Relaxed surfaces of AlN5Nb2Ti2 (I4/mmm)

Miller indices refer to the conventional cell with roughly a = 3.0 Å, c = 21.6 Å. A slab's termination, or an adsorbate's site, needn't be the most stable one. Unless it was free, the lattice is the bulk crystal's, which may come from another functional.

A (110) slab (5 Al, 25 N, 10 Nb and 10 Ti atoms), relaxed in r2SCAN:
50
Lattice="4.2563 0 0 -2.1282 10.8821 0 0 0 23.2926" pbc="T T F"
N 0 2.001 7.25
N 2.128 4.406 7.296
N 0 6.476 7.296
N 2.128 8.881 7.25
Nb 2.128 2.251 7.522
Ti 0 4.435 7.525
Ti 2.128 6.447 7.525
Nb 0 8.631 7.522
Al 0 0 7.567
N 2.128 0 7.578
Nb 0 2.287 9.48
Ti 2.128 4.252 9.514
N 0 4.476 9.511
N 2.128 6.406 9.511
Ti 0 6.63 9.514
Nb 2.128 8.595 9.48
N 0 0 9.574
Al 2.128 0 9.572
N 2.128 2.029 9.555
N 0 8.853 9.555
Al 0 0 11.646
N 2.128 0 11.646
N 0 2.033 11.646
Nb 2.128 2.284 11.646
Ti 0 4.344 11.646
N 2.128 4.431 11.646
N 0 6.451 11.646
Ti 2.128 6.538 11.646
Nb 0 8.598 11.646
N 2.128 8.849 11.646
N 0 0 13.719
Al 2.128 0 13.721
N 2.128 2.029 13.738
N 0 8.853 13.738
Nb 0 2.287 13.813
Ti 2.128 4.252 13.779
N 0 4.476 13.782
N 2.128 6.406 13.782
Ti 0 6.63 13.779
Nb 2.128 8.595 13.813
Al 0 0 15.726
N 2.128 0 15.715
Nb 2.128 2.251 15.77
Ti 0 4.435 15.768
Ti 2.128 6.447 15.768
Nb 0 8.631 15.77
N 0 2.001 16.042
N 2.128 4.406 15.997
N 0 6.476 15.997
N 2.128 8.881 16.042
